Relaxed structures: F-43m AlP(110) on Pnma NaMgF3(001)

2 cells of AlP(110) on 1 of NaMgF3(001), with [001] along [100]; the film is strained by −0.4% and −2.2% in the plane and +0.7% along its normal. The learned potential PET-MAD placed the film on the substrate, for up to three pairs of terminations. DFT then relaxed up to 6 Å on each side of the interface, with the rest of the substrate held and the rest of the film rigid, and the same atoms of each slab alone.

The interface (20 Al, 42 F, 14 Mg, 14 Na and 20 P atoms), relaxed in r2SCAN+rVV10:
110
Lattice="5.4421 0 0 0 7.5526 0 0 0 50.4" pbc="T T F"
F 1.721 0.077 6.703
F 1.722 3.705 6.705
F 5.167 5.665 7.029
Na 2.756 5.667 7.207
Na 2.773 1.891 7.474
F 5.143 1.89 7.623
Mg 0.093 3.841 7.655
Mg 0.093 7.49 7.655
F 3.807 4.049 8.612
F 3.809 7.284 8.614
F 0.989 4.088 9.324
F 0.989 7.242 9.324
F 2.502 1.889 9.728
Mg 2.701 0.003 10.243
Mg 2.701 3.776 10.243
Na 5.118 5.665 10.246
Na 0.245 1.887 10.32
F 2.881 5.666 10.731
F 4.317 0.378 11.321
F 4.317 3.399 11.32
F 1.62 0.381 11.866
F 1.62 3.396 11.866
F 0.173 5.664 12.406
Na 3.017 1.888 12.841
Mg 0 0 12.915
Mg 0 3.776 12.915
Na 2.425 5.664 12.989
F 5.269 1.888 13.424
F 3.822 4.157 13.963
F 3.822 7.172 13.963
F 1.101 4.157 14.501
F 1.101 7.172 14.501
F 2.548 1.888 15.04
Mg 2.721 0 15.549
Mg 2.721 3.776 15.549
Na 5.146 5.664 15.475
Na 0.296 1.888 15.623
F 2.894 5.664 16.058
F 4.341 0.381 16.598
F 4.341 3.396 16.598
F 1.62 0.381 17.135
F 1.62 3.396 17.135
F 0.173 5.664 17.675
Na 3.017 1.888 18.11
Mg 0 0 18.184
Mg 0 3.776 18.184
Na 2.425 5.664 18.258
F 5.269 1.888 18.693
F 3.783 4.094 19.186
F 3.783 7.234 19.186
F 1.079 4.114 19.803
F 1.079 7.214 19.803
F 2.54 1.887 20.499
Mg 2.738 3.791 20.822
Na 5.193 5.663 20.827
Mg 2.738 7.537 20.822
Na 0.189 1.889 20.944
F 2.872 5.664 21.181
F 4.409 0.187 21.85
F 4.41 3.589 21.849
F 1.8 0.144 22.579
F 1.799 3.629 22.579
F 5.379 5.664 23.107
Na 3.075 1.886 23.358
F 5.333 1.888 23.429
Na 2.977 5.665 23.389
Mg 0.139 3.782 23.563
Mg 0.14 7.548 23.564
F 3.955 3.863 24.675
F 3.956 7.449 24.676
P 1.661 1.872 25.913
P 1.582 5.649 25.889
Al 2.966 3.782 26.188
Al 2.967 7.518 26.189
Al 0.422 1.872 27.91
Al 0.408 5.648 27.932
P 4.466 3.761 27.976
P 4.467 7.534 27.977
P 1.728 1.871 29.895
Al 3.121 3.755 29.918
P 1.739 5.647 29.896
Al 3.121 7.539 29.918
Al 0.402 1.87 31.854
P 4.46 3.759 31.854
Al 0.402 5.647 31.854
P 4.46 7.535 31.854
P 1.739 1.871 33.799
Al 3.123 3.759 33.799
P 1.739 5.647 33.799
Al 3.123 7.535 33.799
Al 0.402 1.87 35.744
P 4.46 3.759 35.744
Al 0.402 5.647 35.744
P 4.46 7.535 35.744
P 1.739 1.871 37.689
Al 3.123 3.759 37.689
P 1.739 5.647 37.689
Al 3.123 7.535 37.689
Al 0.385 1.873 39.606
Al 0.385 5.649 39.606
P 4.435 3.761 39.65
P 4.435 7.537 39.65
P 1.737 1.87 41.552
P 1.737 5.646 41.552
Al 3.125 3.758 41.655
Al 3.125 7.534 41.655
Al 5.429 1.872 43.077
Al 5.429 5.648 43.077
P 4.301 3.758 43.703
P 4.301 7.534 43.703

The strained slab of F-43m AlP(110) alone (20 Al and 20 P atoms), relaxed in r2SCAN+rVV10:
40
Lattice="5.4421 0 0 0 7.5526 0 0 0 32" pbc="T T F"
P 1.629 1.867 7.046
P 1.629 5.644 7.046
Al 2.77 3.756 7.673
Al 2.771 7.532 7.673
Al 0.461 1.867 9.098
Al 0.461 5.643 9.098
P 4.511 3.755 9.209
P 4.511 7.531 9.209
P 1.757 1.867 11.112
P 1.757 5.643 11.112
Al 3.156 3.755 11.158
Al 3.156 7.531 11.158
Al 0.448 1.866 13.084
P 4.506 3.755 13.084
Al 0.448 5.642 13.084
P 4.506 7.531 13.084
P 1.785 1.867 15.029
Al 3.169 3.754 15.029
P 1.785 5.643 15.029
Al 3.169 7.53 15.029
Al 0.448 1.866 16.974
P 4.506 3.755 16.974
Al 0.448 5.642 16.974
P 4.506 7.531 16.974
P 1.785 1.867 18.919
Al 3.169 3.754 18.919
P 1.785 5.643 18.919
Al 3.169 7.53 18.919
Al 0.431 1.868 20.836
Al 0.431 5.645 20.836
P 4.481 3.756 20.881
P 4.481 7.533 20.881
P 1.783 1.866 22.783
P 1.783 5.642 22.783
Al 3.171 3.753 22.886
Al 3.171 7.53 22.886
Al 0.033 1.867 24.307
Al 0.033 5.644 24.307
P 4.347 3.754 24.933
P 4.347 7.53 24.933
